Relaxed point defects in CdSc4HfAs6O24 (Cm)

Each is one defect in a periodic cell, named by the atoms that it adds and removes. Nearby atoms may have rearranged, and its site needn't be the most stable one. Unless it was free, the lattice is the bulk crystal's, which may come from another functional.

One O vacancy (As18Cd3Hf3O71Sc12), relaxed in r2SCAN:
107
Lattice="9.1573 0 0.0019 -22.8933 -10.1612 -0.0047 12.378 0 -13.6322" pbc="T T T"
As -2.363 -6.777 -12.525
O -0.665 -6.77 -12.496
O 3.914 -3.391 -12.495
As 11.373 -3.384 -12.522
As 15.95 0 -12.509
O 17.643 0 -12.496
O 3.299 -6.77 -11.999
O 7.878 -3.391 -11.998
O 12.473 0 -11.984
O -3.066 -8.084 -11.754
O 6.081 -5.462 -11.757
O 1.503 -4.699 -11.758
O 10.67 -2.077 -11.751
O -7.647 -8.859 -11.708
O 15.246 -1.302 -11.704
Hf 1.163 -6.759 -11.354
Hf 5.742 -3.402 -11.353
Hf 10.298 0 -11.273
Cd -4.443 -6.811 -10.193
Cd 9.293 -3.35 -10.19
Cd 13.901 0 -10.183
O -4.653 -8.974 -9.957
O -0.108 -7.98 -9.962
O -0.121 -5.554 -9.981
O 4.458 -4.607 -9.981
O 4.471 -2.181 -9.961
O 9.083 -1.187 -9.954
O 2.342 -6.782 -9.587
O 6.921 -3.379 -9.586
O 11.582 0 -9.589
As 17.175 0 -9.205
As -0.862 -6.761 -9.052
As 3.717 -3.4 -9.051
O -2.532 -6.749 -9.008
O 2.047 -3.412 -9.007
As -6.543 -6.792 -7.916
As 7.193 -3.37 -7.914
As 11.82 0 -7.919
O -4.879 -6.769 -7.813
O -0.3 -3.393 -7.812
O 13.51 0 -7.834
O 8.329 0 -7.467
O -0.656 -6.765 -7.381
O 3.922 -3.396 -7.38
O -11.849 -8.902 -7.105
O -7.321 -8.079 -7.144
O 1.865 -5.533 -7.074
O -2.714 -4.628 -7.075
O 6.415 -2.083 -7.141
O 11.045 -1.259 -7.101
Sc -2.979 -6.769 -6.824
Sc 1.6 -3.392 -6.823
Sc 6.197 0 -6.657
Sc 9.683 0 -5.776
Sc -8.585 -6.767 -5.666
Sc 5.151 -3.395 -5.663
O -4.275 -8.052 -5.361
O 0.303 -2.11 -5.36
O -8.84 -8.901 -5.309
O -4.267 -5.515 -5.336
O 0.312 -4.646 -5.335
O 4.896 -1.26 -5.306
O -1.663 -6.776 -5.094
O 2.916 -3.385 -5.093
O 7.506 0 -5.053
O -6.728 -6.796 -4.56
As -5.038 -6.788 -4.553
O -2.15 -3.365 -4.559
As -0.46 -3.373 -4.552
O 11.57 0 -4.554
As 13.251 0 -4.516
As -10.651 -6.772 -3.421
O -8.964 -6.769 -3.384
O -4.385 -3.392 -3.383
As 3.085 -3.389 -3.418
As 7.687 0 -3.375
O 9.363 0 -3.365
O -4.874 -6.789 -2.872
O -0.296 -3.372 -2.871
O 4.267 0 -2.84
O -15.992 -8.902 -2.578
O -11.414 -8.028 -2.587
O -2.256 -5.511 -2.591
O -6.834 -4.65 -2.592
O 2.322 -2.133 -2.585
O 6.901 -1.259 -2.573
Sc -7.101 -6.775 -2.289
Sc -2.523 -3.386 -2.288
Sc 11.198 0 -2.279
Sc -12.726 -6.782 -1.193
Sc 1.01 -3.379 -1.19
Sc 5.596 0 -1.165
O -8.416 -5.512 -0.852
O -3.838 -4.649 -0.851
O -12.997 -8.902 -0.842
O -8.416 -8.032 -0.85
O -3.838 -2.13 -0.849
O 0.739 -1.259 -0.84
O -5.767 -6.768 -0.564
O -1.189 -3.393 -0.563
O 3.368 0 -0.541
O -10.892 -6.785 -0.05
O 7.424 0 -0.051
As -9.194 -6.772 -0.047
O -6.314 -3.376 -0.049
As -4.616 -3.39 -0.046
As 9.115 0 -0.023
